Relaxed surfaces of GdNaPb14Te24 (P1)

Miller indices refer to the conventional cell with roughly a = 10.9 Å, b = 13.9 Å, c = 9.6 Å, alpha = 90.2°, beta = 108.5°, gamma = 89.8°. A slab's termination, or an adsorbate's site, needn't be the most stable one. Unless it was free, the lattice is the bulk crystal's, which may come from another functional.

A (-111) slab (2 Gd, 2 Na, 28 Pb and 48 Te atoms, net moment 14 μB), relaxed in r2SCAN with the first 40 atoms held:
80
Lattice="12.1231 0 0 -4.982 16.1624 0 0 0 31.6885" pbc="T T F"
Te 1.561 0.474 12.719
Te 5.729 0.191 12.806
Gd 1.529 13.219 12.984
Te 7.266 8.684 13.073
Pb 0.973 5.146 13.279
Pb 7.313 13.721 13.55
Pb 7.095 5.621 13.601
Te 1.199 10.144 13.616
Te 7.595 2.144 13.75
Te -0.299 2.162 13.958
Te 4.944 11.673 14.384
Te -2.855 11.441 14.543
Te 3.63 3.664 14.714
Pb -2.126 8.075 14.794
Pb 9.601 0.072 14.913
Pb 3.496 0.584 15.192
Te 9.793 5.005 15.371
Te -0.907 13.263 15.414
Pb 3.866 8.586 15.463
Te 3.122 13.38 15.68
Te 5.733 6.225 16.419
Te 1.584 6.548 16.367
Pb 1.027 11.098 16.515
Te 7.211 14.692 16.593
Pb 6.335 2.821 16.778
Pb 6.965 11.624 16.895
Pb 0.298 3.51 17.203
Te 7.593 8.128 17.302
Te 1.156 15.946 17.419
Te -0.315 8.235 17.534
Te 10.041 1.439 18.046
Te 2.165 1.176 18.161
Pb 9.617 5.971 18.329
Te 3.876 9.681 18.419
Pb -2.379 13.89 18.481
Na 3.475 6.462 18.891
Pb 3.762 14.699 18.856
Te 3.986 3.149 18.988
Te -2.713 10.756 19.08
Te 8.192 3.134 19.311
Pb 4.902 11.927 8.041
Te 4.781 9.054 8.585
Pb -1.248 13.058 8.778
Te 0.709 10.79 9.077
Te 8.719 10.943 9.159
Pb 1.463 6.894 9.817
Te 2.582 12.59 10.046
Pb 7.402 7.791 10.176
Te 6.795 12.587 10.313
Te 1.212 3.977 10.444
Te 5.121 5.68 10.946
Te 9.35 5.372 11.041
Pb 4.58 10.298 11.329
Pb 9.84 1.901 11.638
Te -1.183 13.877 11.65
Na -1.426 10.645 11.686
Pb 3.736 2.789 11.776
Te -0.962 7.351 11.751
Te 4.54 14.961 12.103
Te 3.271 7.343 12.211
Te 1.603 12.351 19.811
Te 0.061 4.588 20.025
Gd 6.485 9.025 20.092
Te 5.765 12.26 20.144
Pb 6.019 0.878 20.25
Pb -0.136 1.547 20.379
Te 6.245 5.956 20.371
Pb 0.312 9.314 20.648
Te 7.657 14.188 20.93
Te -0.316 13.99 21.015
Te -1.932 7.121 21.698
Te 3.613 15.73 21.673
Te 2.311 7.108 21.838
Pb -2.43 11.879 21.934
Pb 3.431 12.767 22.192
Te 4.274 8.971 22.561
Te 8.25 8.843 22.792
Pb 6.134 6.68 23.201
Te 0.194 10.601 23.428
Pb 0.11 7.715 23.93

A (-111) slab (2 Gd, 2 Na, 28 Pb and 48 Te atoms, net moment 14 μB), relaxed in r2SCAN with the first 38 atoms held:
80
Lattice="12.1231 0 0 -4.982 16.1624 0 0 0 31.3085" pbc="T T F"
Te 1.561 0.474 12.719
Te 5.729 0.191 12.806
Gd 1.529 13.219 12.984
Te 7.266 8.684 13.073
Pb 0.973 5.146 13.279
Pb 7.313 13.721 13.55
Pb 7.095 5.621 13.601
Te 1.199 10.144 13.616
Te 7.595 2.144 13.75
Te -0.299 2.162 13.958
Te 4.944 11.673 14.384
Te -2.855 11.441 14.543
Te 3.63 3.664 14.714
Pb -2.126 8.075 14.794
Pb 9.601 0.072 14.913
Pb 3.496 0.584 15.192
Te 9.793 5.005 15.371
Te -0.907 13.263 15.414
Pb 3.866 8.586 15.463
Te 3.122 13.38 15.68
Te 5.733 6.225 16.419
Te 1.584 6.548 16.367
Pb 1.027 11.098 16.515
Te 7.211 14.692 16.593
Pb 6.335 2.821 16.778
Pb 6.965 11.624 16.895
Pb 0.298 3.51 17.203
Te 7.593 8.128 17.302
Te 1.156 15.946 17.419
Te -0.315 8.235 17.534
Te 10.041 1.439 18.046
Te 2.165 1.176 18.161
Pb 9.617 5.971 18.329
Te 3.876 9.681 18.419
Pb -2.379 13.89 18.481
Na 3.475 6.462 18.891
Pb 3.762 14.699 18.856
Te 3.986 3.149 18.988
Pb 4.852 11.855 8.042
Te 4.814 8.975 8.611
Pb -1.264 12.941 8.689
Te 0.611 10.606 8.985
Te 8.641 10.942 9.196
Te 7.249 2.772 9.555
Pb 1.438 6.903 9.846
Te 2.499 12.345 10.043
Pb 1.941 16.067 10.025
Pb 7.403 7.84 10.137
Te 6.699 12.621 10.298
Te 1.244 3.972 10.446
Te 9.303 5.325 10.899
Te 5.156 5.64 10.94
Pb 9.677 2.262 11.35
Pb 4.552 10.215 11.374
Te -1.121 13.872 11.534
Pb 3.825 2.872 11.701
Na -1.416 10.602 11.668
Te -0.995 7.305 11.77
Te 4.229 14.889 11.872
Te 3.289 7.314 12.212
Te -2.657 10.698 18.905
Te 8.176 3.207 19.33
Te 1.69 12.297 19.928
Te 0 4.516 20.089
Gd 6.453 8.871 20.091
Te 5.795 12.106 20.069
Pb 6.045 0.946 20.223
Pb -0.164 1.535 20.394
Te 6.194 5.779 20.357
Pb 0.172 8.869 20.643
Te -0.251 13.97 21.045
Te 7.77 13.867 21.11
Te -2.09 7.004 21.542
Te 2.196 6.89 21.639
Pb -2.307 11.732 21.698
Te 3.745 15.773 21.654
Pb 3.653 12.833 22.178
Te 4.141 8.805 22.368
Te 8.188 8.804 22.701
Pb 6.058 6.633 23.172

A (12-1) slab (3 Gd, 3 Na, 42 Pb and 72 Te atoms, net moment 21 μB), relaxed in r2SCAN with the first 40 atoms held:
120
Lattice="12.1231 0 0 -2.3357 21.5936 0 0 0 30.3757" pbc="T T F"
Te 3.63 9.842 13.03
Te 8.799 20.798 13.007
Te 7.27 4.539 13.084
Te 0.066 15.361 13.128
Pb 3.821 6.774 13.442
Pb 7.372 1.379 13.551
Pb 0.298 12.273 13.584
Pb 8.789 17.704 13.61
Gd 1.588 0.74 13.955
Pb 2.797 16.961 14.007
Te 3.181 3.427 14.231
Pb 9.803 6.274 14.18
Pb 6.335 11.743 14.195
Te 3.986 13.977 14.228
Te 11.275 3.146 14.304
Te 8.192 14.294 14.295
Te 4.608 19.691 14.291
Te 7.595 8.646 14.374
Te -0.299 8.854 14.39
Te 0.393 19.445 14.359
Te 5.003 1.872 15.707
Te 10.041 12.771 15.764
Te 6.507 18.267 15.767
Te 1.561 7.359 15.857
Te 9.327 1.991 15.962
Te 2.165 12.843 16.042
Te 5.729 7.399 16.15
Pb 3.496 9.817 16.146
Te -1.467 18.267 16.094
Pb 7.023 4.342 16.16
Pb -0.105 15.388 16.236
Na 8.398 20.745 16.26
Pb 1.085 3.883 16.617
Pb 9.601 9.459 16.607
Pb 5.896 14.994 16.653
Pb 2.417 20.111 16.653
Te 1.258 0.868 17.092
Te 2.593 17.035 17.129
Te 6.138 11.885 17.296
Te 9.469 6.359 17.369
Te 3.379 14.87 7.731
Te 7.196 9.317 7.927
Te -0.159 19.977 7.875
Te 10.836 3.797 7.958
Pb 3.775 11.947 8.059
Pb 0.346 16.908 8.195
Pb 7.419 6.331 8.33
Pb 11.049 0.852 8.376
Pb 9.868 10.642 8.694
Te 7.627 13.411 8.738
Te 7.812 18.179 8.678
Pb 1.303 5.382 8.838
Te 6.835 2.595 8.926
Te 11.074 7.741 8.915
Pb 2.308 21.539 8.926
Te 2.598 2.416 8.989
Te 3.252 8.211 9.009
Te -0.337 13.615 8.969
Te 3.964 18.565 9.077
Gd 5.772 15.845 9.233
Te 1.416 11.742 10.039
Te 9.899 17.035 10.114
Te 8.639 1.029 10.342
Te 5.011 6.481 10.286
Te 5.62 12.496 10.426
Te 9.215 6.723 10.719
Te 1.947 17.517 10.694
Te 0.739 1.27 10.797
Pb 6.698 9.426 10.914
Pb -0.523 19.738 10.852
Pb 10.41 3.752 10.961
Na 2.583 14.455 10.99
Pb 4.724 3.134 11.163
Pb 1.023 8.553 11.218
Pb 9.605 13.844 11.182
Pb 6.112 19.196 11.229
Te 9.533 10.755 11.685
Te 1.095 5.479 11.868
Te 4.4 0.081 12.027
Te 5.886 16.264 12.182
Te 4.096 5.486 18.252
Te 8.764 16.25 18.417
Te 7.429 0.134 18.501
Te 0.306 10.91 18.479
Pb 0.183 7.799 19.009
Pb 8.777 13.205 19.03
Pb 3.936 2.461 19.086
Pb 5.168 18.648 19.062
Pb 10.239 1.631 19.31
Gd 6.716 7.04 19.276
Pb 3.14 12.366 19.382
Pb -0.52 17.855 19.453
Te 9.064 20.272 19.522
Te 7.763 4.112 19.677
Te 4.189 9.301 19.656
Te 8.203 9.794 19.748
Te 0.595 14.854 19.689
Te -0.155 4.471 19.814
Te 1.168 20.667 19.835
Te 4.803 15.258 19.948
Te 9.977 8.119 21.081
Te 1.748 3.025 21.227
Te 6.564 13.54 21.228
Te 2.893 18.935 21.172
Te 2.213 8.284 21.319
Te 7.213 19.234 21.316
Te 5.908 3.028 21.443
Te -1.303 13.815 21.413
Pb 7.289 0.181 21.544
Na 3.695 5.511 21.473
Pb 0.127 10.86 21.508
Pb 8.583 16.314 21.47
Pb 9.68 4.612 21.946
Pb -1.23 20.905 21.853
Pb 6.03 9.826 22.007
Pb 2.466 15.317 22.004
Te 9.936 1.609 22.329
Te 6.34 6.914 22.281
Te 2.706 12.329 22.386
Te -1.01 17.92 22.408

A (-121) slab (3 Gd, 3 Na, 42 Pb and 72 Te atoms, net moment 21 μB), relaxed in r2SCAN with the first 54 atoms held:
120
Lattice="12.1231 0 0 2.218 21.5904 0 0 0 31.8877" pbc="T T F"
Te 11.216 9.21 11.962
Te 3.122 9.233 12.252
Te 10.41 19.953 12.309
Pb 4.619 12.181 12.466
Pb 8.114 17.51 12.593
Pb 6.965 7.175 12.821
Pb 10.637 12.573 12.898
Na 3.475 1.644 13.008
Pb 2.113 17.853 13.053
Te 7.211 10.171 13.545
Te 10.771 15.639 13.46
Te 3.876 4.839 13.621
Te 2.285 20.919 13.562
Te 4.811 16.689 14.522
Te 6.123 0.528 14.556
Te 9.41 5.637 14.599
Te 1.156 11.084 14.738
Gd 6.452 3.64 14.97
Pb 5.015 19.777 14.986
Pb 9.744 8.793 15.064
Pb 13.476 14.163 15.132
Pb 12.236 3.928 15.669
Pb 3.762 9.433 15.685
Te 9.867 1.719 15.783
Te 5.67 6.659 15.834
Te 1.503 6.954 15.844
Pb 7.439 14.674 15.76
Pb 11.007 20.041 15.787
Te 2.068 1.448 15.857
Te 9.306 12.155 15.897
Te 5.059 12.441 15.874
Te 12.874 17.496 15.913
Te 8.725 17.818 15.97
Te 4.016 2.882 17.28
Te 11.127 13.746 17.327
Te 7.536 8.193 17.367
Te 2.611 19.002 17.373
Pb 5.95 0.476 17.607
Te 8.045 2.905 17.569
Te 11.765 8.141 17.57
Te 3.21 13.625 17.627
Pb 4.635 16.628 17.633
Te 6.826 19.027 17.627
Pb 9.542 5.853 17.784
Pb 13.037 11.182 17.91
Pb 11.888 0.847 18.139
Pb 3.437 6.245 18.216
Na 10.616 16.906 18.325
Pb 7.036 11.525 18.371
Te 3.571 9.311 18.778
Te 12.134 3.844 18.862
Te 7.208 14.591 18.88
Te 11.017 20.101 18.938
Te 13.264 15.791 19.873
Na 10.728 8.737 8.068
Te 11.254 11.701 8.408
Te 1.366 7.632 8.598
Te 9.78 1.061 9.422
Te 4.52 11.943 9.376
Te 8.304 17.285 9.545
Gd 1.673 10.439 9.707
Pb 9.87 3.991 9.832
Pb 8.612 20.248 9.873
Pb 5.111 15.013 10.024
Te 9.132 12.971 10.177
Te 5.733 2.315 10.434
Pb 7.211 10.31 10.449
Pb 10.88 15.737 10.374
Te 4.964 8.015 10.525
Pb 2.457 20.998 10.51
Te 1.518 2.581 10.62
Pb 3.823 4.667 10.615
Te 9.277 7.742 10.587
Te 4.404 18.395 10.629
Te 12.254 18.755 10.587
Te 13.026 13.244 10.692
Pb 1.103 6.98 11.504
Te 7.543 3.774 11.93
Te 6.193 20.099 11.885
Te 11.738 3.834 12.211
Te 7.055 14.201 12.151
Te 2.837 14.695 12.175
Pb 9.6 1.28 12.421
Te 9.849 10.295 19.871
Te 6.214 4.691 20.055
Te 4.473 20.713 20.058
Gd 13.635 18.858 20.365
Pb 4.513 13.802 20.522
Pb 2.442 2.338 20.589
Pb 6.165 7.793 20.559
Pb 9.827 13.273 20.636
Pb 9.022 3.318 20.899
Pb 7.488 19.303 20.963
Te 6.505 0.67 21.051
Te 10.03 6.263 21.211
Te 10.664 0.295 21.308
Te 2.123 5.614 21.344
Pb 1.206 8.873 21.293
Te 5.754 11.09 21.284
Te 9.413 16.69 21.411
Te 1.701 11.926 21.453
Te 5.206 16.891 21.451
Te 3.76 7.482 22.622
Te 7.445 12.804 22.687
Te 11.456 18.03 22.743
Te 4.629 1.727 22.827
Te 0.343 1.855 22.836
Pb 13.291 15.553 22.799
Pb 9.65 10.136 22.909
Te 8.112 7.223 22.954
Te 3.196 18.039 22.984
Pb 5.997 4.65 23.074
Te 11.718 12.698 23.068
Pb 4.693 20.954 23.122
Pb 8.302 0.151 23.402
Pb 11.937 5.686 23.475
Pb 7.321 16.54 23.653
Te 8.528 3.14 23.896
Te 7.422 19.482 24.028
Te 12.128 8.599 24.051
